Relaxed crystal structures

BiAuO2 (C2/c), relaxed in r2SCAN:
{"group": "C2/c", "cell": {"a": 14.639, "b": 4.29, "c": 6.015, "beta": 125.34}, "sites": [["Bi", "4e", 0, 0.2238, 0.25], ["Au", "4c", 0.25, 0.25, 0], ["O", "8f", 0.0937, 0.8823, 0.2069]]}
